Relaxed structures: amorphous Si56Mg32Y12 oxide

A learned potential made each cell by melting and quenching, and DFT then relaxed it at 0 K.

A cell of the glass, with its volume free (Mg12O60Si21Y4), relaxed in r2SCAN+rVV10:
97
Lattice="10.7676 0 0 0 10.7676 0 0 0 10.7676" pbc="T T T"
O 7.252 9.455 0.101
O 7.621 2.502 0.153
O 0.825 6.156 0.225
Si 1.738 4.822 0.455
O 7.67 6.993 0.529
Si 7.368 5.395 0.601
O 10.412 8.591 0.56
O 5.759 5.307 0.674
O 3.291 5.389 0.714
Mg 5.904 1.906 0.838
Mg 1.214 9.793 0.824
O 5.256 8.12 1.14
Si 6.863 8.281 1.128
O 4.653 0.323 1.182
Si 0.401 7.341 1.268
Mg 3.639 7.15 1.698
O 1.207 4.062 1.772
O 8.184 4.782 1.827
O 1.806 8.064 1.771
O 1.88 0.44 1.953
Si 3.479 0.42 2.27
O 9.931 2.514 2.331
Mg 10.124 4.626 2.332
O 10.263 6.62 2.382
O 8.229 0.286 2.525
O 5.864 2.99 2.53
O 7.467 8.558 2.667
O 3.508 1.997 2.83
Si 9.103 1.494 3.232
Y 1.258 2.366 3.283
Mg 7.425 3.78 3.298
Si 4.598 3.033 3.485
O 3.591 10.042 3.497
Si 7.455 10.002 3.509
O 3.237 6.909 3.569
Mg 9.186 7.685 3.569
O 3.836 4.431 3.725
Mg 2.002 8.392 3.848
O 0.034 8.903 3.809
O 6.038 10.525 4.008
O 10.332 0.749 4.097
O 8.109 2.206 4.233
O 10.399 4.53 4.297
O 5.661 6.25 4.264
Si 4.055 5.893 4.478
O 8.323 6.178 4.698
O 8.537 9.601 4.687
Si 4.67 9.999 4.824
Si 10.152 10.019 4.753
O 4.93 2.417 4.959
O 2.255 2.266 5.186
O 6.864 4.197 5.153
Si 6.793 5.772 5.328
Si 9.632 5.353 5.404
O 4.938 8.616 5.478
Mg 6.85 2.365 5.719
O 2.054 8.446 5.764
O 3.98 0.286 5.858
Si 3.636 1.865 5.881
O 3.703 5.825 6.075
O 10.279 6.7 6.116
O 10.679 10.016 6.264
O 6.677 0.759 6.668
O 9.239 4.399 6.698
O 6.583 6.355 6.784
Si 1.223 9.193 6.849
Mg 4.872 7.439 6.953
O 3.827 2.664 7.286
O 0.825 3.237 7.569
Y 2.731 4.533 7.679
Si 10.255 7.016 7.738
O 2.074 10.244 7.721
Si 10.305 4.107 7.903
O 0.534 8.223 8.021
Si 6.994 0.992 8.194
O 7.182 2.7 8.293
O 0.07 5.606 8.341
O 8.886 7.51 8.438
Mg 7.053 6.756 8.611
O 8.342 0.33 8.736
O 5.521 7.983 8.73
O 4.305 5.151 9.038
Mg 4.291 2.037 9.062
O 5.698 0.698 9.189
O 9.624 3.286 9.172
Si 1.97 10.642 9.275
O 2.563 1.348 9.433
Mg 0.829 2.274 9.418
Si 7.997 3.251 9.595
Y 9.232 9.473 9.656
O 0.424 0.075 9.845
O 7.716 4.912 9.804
O 1.789 3.954 9.885
Y 4.998 9.538 10.063
O 2.718 9.562 10.222
O 4.647 3.092 10.636
Si 4.523 4.687 10.564

A cell of the glass, with its volume free (Mg12O60Si21Y4), relaxed in r2SCAN+rVV10:
97
Lattice="10.6556 0 0 0 10.6556 0 0 0 10.6556" pbc="T T T"
Mg 6.126 3.612 0.005
O 5.696 10.247 0.133
Si 9.754 0.859 0.229
O 3.959 4.148 0.217
O 8.444 10.586 0.258
O 1.074 5.519 0.353
O 0.402 10.531 0.351
Si 6.939 0.523 0.535
O 2.992 1.701 0.835
O 0.933 8.007 1.049
Mg 3.767 10.43 1.083
O 9.966 2.007 1.35
Si 3.696 3.022 1.371
O 8.173 6.842 1.37
Si 4.354 7.484 1.363
O 5.311 2.693 1.602
O 3.026 6.529 1.617
Si 1.402 6.577 1.598
Si 0.662 9.506 1.662
O 5.612 6.539 1.782
O 6.946 0.823 2.172
O 4.396 8.848 2.17
O 2.035 10.068 2.295
O 8.311 3.582 2.481
Si 7.011 6.93 2.508
O 10.056 9.483 2.592
Si 9.618 2.609 2.823
Si 5.769 1.725 2.859
O 3.204 3.411 2.863
O 0.786 6.165 3.022
O 4.572 0.742 3.272
O 7.039 8.309 3.293
O 0.034 3.726 3.364
O 7.165 5.693 3.592
Mg 5.514 9.545 3.728
Si 7.492 4.087 3.773
O 9.345 1.498 3.919
O 6.262 2.938 3.87
Si 0.636 4.999 4.167
Y 8.809 9.565 4.333
Si 2.784 3.118 4.431
Y 2.44 10.457 4.394
O 1.747 1.891 4.623
O 2.116 4.596 4.774
O 6.726 10.469 4.967
O 4.136 9.216 5.14
O 8.056 4.058 5.238
O 0.409 10.288 5.381
O 10.623 5.496 5.547
Mg 10.247 1.391 5.627
O 3.922 2.843 5.552
Mg 7.258 6.48 5.671
O 8.695 7.882 5.714
Mg 5.848 3.192 5.788
O 5.608 5.102 5.928
O 1.574 8.175 5.986
O 8.79 0.076 6.377
Si 7.183 0.349 6.424
O 6.082 7.84 6.427
Si 4.577 8.328 6.397
Mg 1.588 6.367 6.537
O 3.672 6.905 6.533
Mg 9.302 4.486 6.596
O 6.773 1.864 6.708
Si 0.908 9.423 6.702
O 10.214 2.778 7.024
Si 4.534 5.594 6.977
O 2.166 10.486 7.171
Mg 3.158 2.697 7.418
O 7.904 5.583 7.522
O 3.392 4.646 7.635
Y 8.527 8.704 7.657
O 4.284 9.096 7.854
O 10.586 9.178 7.93
O 6.776 10.257 7.87
O 4.21 1.179 8.101
Si 3.398 10.434 8.255
O 5.347 6.057 8.383
Mg 6.128 1.586 8.518
Si 0.061 2.753 8.547
Si 6.731 5.123 8.514
O 1.3 6.165 8.543
O 6.113 3.647 8.599
O 1.647 2.479 8.707
O 10.263 4.214 9.155
Mg 5.673 8.841 9.37
O 10.019 1.589 9.458
Si 0.198 5.663 9.601
O 7.396 7.92 9.579
Y 3.283 5.798 9.672
O 9.592 6.63 9.823
O 2.953 10.239 9.784
Mg 1.8 1.093 10.13
O 7.234 5.333 10.107
O 6.9 1.87 10.311
Si 8.082 6.747 10.418
O 4.358 7.612 10.395

A cell of the glass, with its volume free (Mg12O63Si21Y6), relaxed in r2SCAN+rVV10:
102
Lattice="10.992 0 0 0 10.992 0 0 0 10.992" pbc="T T T"
O 8.452 0.691 0.11
O 2.624 8.95 0.085
Si 5.281 6.686 0.399
O 10.869 0.042 0.499
O 2.672 4.28 0.553
O 6.814 5.984 0.711
Si 1.326 3.356 0.874
Y 1.917 10.983 1.257
O 8.676 4.569 1.485
Mg 8.233 7.824 1.512
O 1.785 2.065 1.673
O 4.226 6.513 1.667
O 0.3 4.256 1.756
Mg 2.9 7.973 1.832
Mg 4.071 4.49 1.927
Si 7.122 4.907 1.94
O 5.923 3.854 1.967
O 3.919 9.757 1.957
Y 9.196 0.365 2.344
O 9.467 9.221 2.333
O 6.524 7.977 2.43
Si 9.891 3.961 2.491
O 9.77 6.797 2.612
O 9.419 2.435 2.719
O 1.131 8.584 2.752
Si 10.523 8.177 3.008
O 5.45 0.559 3.185
Si 4.397 10.321 3.398
O 7.241 5.389 3.465
O 3.88 4.083 3.816
O 9.934 4.458 4.028
Si 6.144 7.927 3.971
O 10.716 0.022 4.1
Mg 5.865 4.064 4.098
O 3.013 10.827 4.088
O 7.83 0.029 4.23
O 5.101 9.167 4.309
Si 6.474 0.915 4.437
O 6.891 2.465 4.409
Mg 1.353 9.793 4.582
O 5.265 6.676 4.697
O 10.403 8.16 4.692
Mg 8.747 2.989 4.808
Y 8.873 6.222 4.75
O 7.512 7.983 4.84
Si 3.027 4.346 5.169
O 1.828 5.407 5.159
Mg 8.674 9.482 5.246
Si 10.768 0.706 5.602
O 10.335 2.244 5.695
Mg 0.796 6.962 5.682
O 5.572 0.637 5.774
O 2.354 3.01 5.799
O 1.999 8.428 5.83
O 7.917 4.445 5.936
O 1.224 0.257 6.129
Y 3.223 0.992 6.116
Mg 0.439 3.881 6.06
O 4.287 4.797 6.217
Si 4.973 6.306 6.255
O 10.482 5.697 6.432
O 9.715 10.777 6.508
O 4.114 7.405 7.035
O 6.297 6.088 7.135
Si 2.983 8.579 7.085
O 3.753 9.983 7.143
O 7.782 9.394 7.165
Si 7.276 4.795 7.367
Y 5.881 10.386 7.552
Si 8.754 10.521 7.812
Si 10.069 5.661 8.047
O 7.712 0.75 8.107
O 4.002 1.584 8.118
O 6.502 3.614 8.136
O 10.643 3.959 8.081
O 10.038 7.438 8.088
O 8.434 5.413 8.332
Mg 4.543 3.554 8.352
O 2.158 8.345 8.46
O 2.9 4.42 8.798
O 10.253 1.45 9.192
O 9.516 10.076 9.197
Si 10.367 3.068 9.436
O 5.482 0.006 9.667
Si 4.31 1.199 9.685
O 10.466 5.836 9.722
Si 10.064 7.501 9.724
Y 7.196 2.07 9.774
Si 1.85 8.05 10.003
O 8.914 3.463 10.057
O 5.068 2.538 10.191
Si 3.067 5.177 10.158
Si 9.823 0.291 10.29
O 0.298 8.332 10.341
O 0.635 3.156 10.434
O 4.662 5.52 10.376
O 2.193 6.52 10.383
Mg 8.607 5.398 10.516
O 3.212 0.518 10.627
O 8.772 7.468 10.664
O 5.416 8.095 10.705
Mg 4.512 9.742 10.974

A cell of the glass, with its volume free (Mg12O60Si21Y4), relaxed in r2SCAN+rVV10:
97
Lattice="10.8284 0 0 0 10.8284 0 0 0 10.8284" pbc="T T T"
O 4.417 6.86 0.467
O 7.23 10.456 0.772
Si 8.527 9.53 0.93
Mg 5.319 0.017 1.002
O 8.246 4.779 1.004
Y 6.214 5.541 0.963
O 4.648 3.567 1.216
O 9.715 10.609 1.357
O 0.787 4.683 1.584
Si 4.516 7.716 1.879
O 4.573 9.325 1.863
O 8.499 8.445 2.114
O 2.789 2.113 2.342
O 5.964 7.119 2.421
Si 4.358 2.578 2.497
O 5.247 1.254 2.637
Si 8.545 4.518 2.581
Si 0.398 5.593 2.835
O 0.728 7.176 2.812
Si 9.883 0.29 2.876
O 0.259 1.403 2.991
O 9.124 3.131 2.959
O 9.543 5.721 3.1
O 3.507 7.527 3.128
O 6.981 4.735 3.279
Mg 9.868 7.879 3.398
Mg 7.129 8.22 3.446
Si 1.78 1.529 3.45
O 4.596 3.589 3.726
Mg 3.833 9.46 3.695
O 10.578 9.804 3.659
O 8.61 0.657 3.785
O 2.193 10.803 3.924
Mg 6.648 0.771 3.968
O 6.047 9.676 4.128
O 1.125 5.173 4.242
Mg 2.151 6.922 4.288
Si 6.036 3.952 4.416
Mg 8.821 2.45 4.677
Si 0.945 9.987 4.737
O 1.941 2.453 4.783
O 6.843 2.626 4.851
O 8.557 8.037 4.911
O 1.486 8.591 5.208
O 5.465 4.828 5.686
O 4.065 9.401 5.717
Si 5.662 9.441 5.702
O 0.409 0.156 5.911
Mg 0.724 4.375 5.891
O 4.27 1.877 6.046
O 9.656 3.639 5.95
O 3.225 6.617 6.001
Si 2.828 2.557 6.151
O 6.375 8.078 6.246
O 6.223 0.078 6.271
O 8.1 5.882 6.267
Si 7.94 7.518 6.309
O 2.93 4.147 6.456
Si 4.099 5.383 6.501
Si 9.088 4.768 6.973
Si 5.293 1.145 7.107
Y 2.48 8.475 7.249
O 1.775 2.015 7.261
O 10.572 5.457 7.316
Si 0.81 0.656 7.418
O 8.427 7.978 7.799
O 6.219 2.156 7.928
O 4.255 0.31 8.032
O 4.766 5.539 7.953
O 0.607 7.817 7.994
Mg 6.277 4.18 8.055
O 10.328 1.185 8.231
O 8.22 4.261 8.225
O 1.724 10.451 8.195
Si 0.254 6.417 8.632
O 4.154 8.486 8.654
Si 4.712 9.933 9.122
O 6.304 9.922 9.059
O 10.719 3.682 9.424
O 1.511 5.766 9.375
Mg 5.026 6.917 9.36
Si 8.407 7.559 9.392
O 9.645 6.429 9.54
Y 7.437 0.831 9.618
Mg 2.676 0.898 9.575
Si 10.501 2.081 9.646
O 3.511 2.781 9.809
O 7.022 6.855 9.888
O 5.863 4.223 9.972
Mg 8.977 4.331 10.069
O 9.039 2.086 10.324
O 8.842 8.87 10.284
O 1.054 1.677 10.37
O 3.95 10.507 10.414
Si 4.954 2.992 10.482
Y 1.707 4.025 10.598
O 5.801 1.66 10.71

A cell of the glass, with its volume free (Mg12O60Si21Y4), relaxed in r2SCAN+rVV10:
97
Lattice="10.5955 0 0 0 10.5955 0 0 0 10.5955" pbc="T T T"
Mg 9.414 7.205 0.123
Si 6.336 7.423 0.139
O 6.316 8.996 0.139
Si 3.619 6.183 0.172
O 7.626 6.72 0.821
O 4.992 6.763 0.914
O 5.6 1.646 1.1
Si 2.635 2.879 1.232
O 2.637 5.55 1.244
O 9.492 1.605 1.417
Si 2.536 10.298 1.379
Mg 0.633 5.378 1.503
Mg 8.495 3.36 1.557
O 0.017 7.339 1.655
O 2.618 1.297 1.765
O 6.646 4.074 1.789
O 1.132 9.719 1.928
Si 5.514 3.004 2.033
O 3.987 3.523 1.969
O 3.876 9.719 2.023
O 1.471 3.487 2.182
O 9.47 4.676 2.564
Si 0.839 8.271 2.671
O 8.393 10.181 2.777
Si 9.198 1.014 2.876
Mg 4.341 8.046 2.941
Y 7.091 5.958 2.961
O 2.313 7.689 3.077
O 6.5 8.114 3.121
Mg 4.49 0.635 3.159
Mg 2.866 4.943 3.204
O 8.12 2.179 3.402
O 5.57 2.449 3.583
Si 7.179 9.484 3.66
Mg 1.588 2.188 3.798
O 10.464 1.056 3.919
O 0.934 5.662 3.855
O 4.828 5.924 3.853
Si 9.965 5.274 3.987
O 6.003 10.525 4.025
O 8.869 6.461 4.233
O 0.132 8.562 4.157
O 3.018 0.918 4.381
Si 6.976 2.721 4.449
O 7.137 4.312 4.687
O 2.717 3.631 4.785
O 4.017 8.072 4.984
O 7.836 9.36 5.157
Si 4.6 6.626 5.313
Y 1.857 7.591 5.293
Mg 0.141 10.247 5.254
O 9.861 4.328 5.392
Mg 6.542 0.138 5.945
Si 2.867 0.416 5.898
O 7.106 2.063 5.918
O 1.951 9.678 5.891
Y 8.974 7.749 5.975
O 3.343 5.792 6.061
Si 2.868 4.185 6.274
O 5.73 6.863 6.428
O 4.385 0.252 6.589
Mg 7.84 4.125 6.575
O 0.226 6.514 6.562
Si 0.025 4.927 6.744
O 2.002 1.461 6.775
O 9.948 9.513 6.919
O 1.444 4.234 7.07
O 8.029 6.239 7.197
O 3.861 3.551 7.424
Si 6.529 6.302 7.717
O 6.374 9.758 7.699
O 6.123 4.71 7.804
O 9.559 4.358 7.869
Si 4.852 10.152 8.012
O 3.745 9.012 8.309
Si 10.308 9.46 8.498
Si 4.82 4.097 8.63
O 1.14 8.664 8.647
Y 1.715 1.657 8.881
O 10.447 0.354 9.101
O 6.262 7.005 9.12
O 4.778 0.61 9.258
O 9.149 8.64 9.312
Si 2.555 8.808 9.383
Mg 7.437 9.655 9.363
O 5.551 3.003 9.524
Si 9.788 4.172 9.531
O 4.098 5.258 9.502
O 0.191 2.907 9.584
O 7.373 0.976 9.773
Si 5.89 1.519 10.059
Mg 9.247 1.601 10.089
O 8.47 3.55 10.199
O 2.852 7.495 10.211
O 2.819 2.855 10.268
O 10.331 5.502 10.251
O 2.461 10.175 10.316

A cell of the glass, with its volume free (Mg12O60Si21Y4), relaxed in r2SCAN+rVV10:
97
Lattice="10.8416 0 0 0 10.8416 0 0 0 10.8416" pbc="T T T"
Mg 2.836 9.592 0.028
O 1.07 10.673 0.061
O 4.817 2.696 0.306
O 4.069 5.499 0.389
Y 6.139 4.614 0.609
Si 4.909 1.14 0.77
O 7.842 8.694 0.773
O 1.077 2.621 0.856
Si 8.97 7.676 1.207
O 6.425 0.789 1.306
Si 7.713 1.852 1.273
Mg 0.133 0.996 1.443
Y 3.028 3.626 1.365
O 3.373 8.365 1.54
O 10.438 8.305 1.624
O 9.016 1.064 1.756
O 3.814 1.207 2.045
O 7.374 3.269 1.97
Mg 4.11 6.475 2.1
O 6.018 6.059 2.354
O 8.521 6.74 2.483
O 3.234 4.882 2.934
Si 3.06 8.747 3.078
Si 0.071 8.448 3.176
O 1.529 9.228 3.231
O 0.263 0.867 3.331
Si 7.213 6.393 3.421
Mg 8.5 3.671 3.534
Mg 9.17 0.277 3.581
Si 4.047 0.706 3.599
O 10.218 4.48 3.606
O 4.081 9.912 3.671
O 0.472 6.989 3.786
O 3.531 7.461 3.968
O 9.773 9.244 3.954
O 5.436 1.337 4.069
O 2.758 1.22 4.385
O 8.118 1.991 4.395
O 7.557 5.137 4.392
O 6.903 7.635 4.433
O 7.449 10.425 4.449
Si 10.736 5.648 4.505
Si 1.148 1.149 4.617
Mg 3.114 5.561 4.685
Si 6.889 1.033 4.779
O 0.748 2.574 5.212
Mg 8.301 8.894 5.3
O 1.295 5.136 5.358
O 4.788 5.616 5.627
Y 5.065 7.994 5.576
O 0.794 0.053 5.747
O 9.804 6.172 5.757
Si 1.257 3.693 6.229
Mg 8.12 5.326 6.278
O 6.479 1.18 6.359
O 9.907 8.939 6.626
O 6.543 3.982 6.846
O 1.577 8.555 6.803
O 6.76 9.024 6.82
Si 0.423 9.761 6.782
O 2.667 3.485 6.883
Si 5.419 5.239 7.044
Mg 10.839 7.219 7.045
O 3.998 9.762 7.091
O 10.825 3.839 7.242
O 6.496 6.521 7.26
O 3.686 7.2 7.311
Si 6.546 2.425 7.429
Si 3.021 8.63 7.7
Mg 5.65 10.599 7.901
O 8.048 2.265 8.052
Si 6.781 8.006 8.088
O 5.272 2.011 8.308
O 9.11 5.442 8.342
O 0.629 10.287 8.284
O 4.586 4.852 8.35
O 0.838 6.057 8.444
Mg 3.659 3.077 8.469
Si 10.622 4.831 8.489
O 8.259 7.764 8.704
O 7.196 0.048 9.238
O 1.263 1.786 9.155
O 5.743 8.538 9.169
Si 8.214 1.282 9.347
Y 3.087 6.145 9.325
O 2.702 8.469 9.287
Si 0.455 0.402 9.522
Si 8.422 6.376 9.553
O 9.742 0.832 9.68
O 10.616 3.957 9.846
O 2.42 3.936 9.882
O 7.057 5.683 9.932
Si 1.08 3.062 10.149
O 7.813 2.306 10.552
Mg 6.505 9.647 10.651
O 4.507 10.72 10.702
O 9.391 6.643 10.806
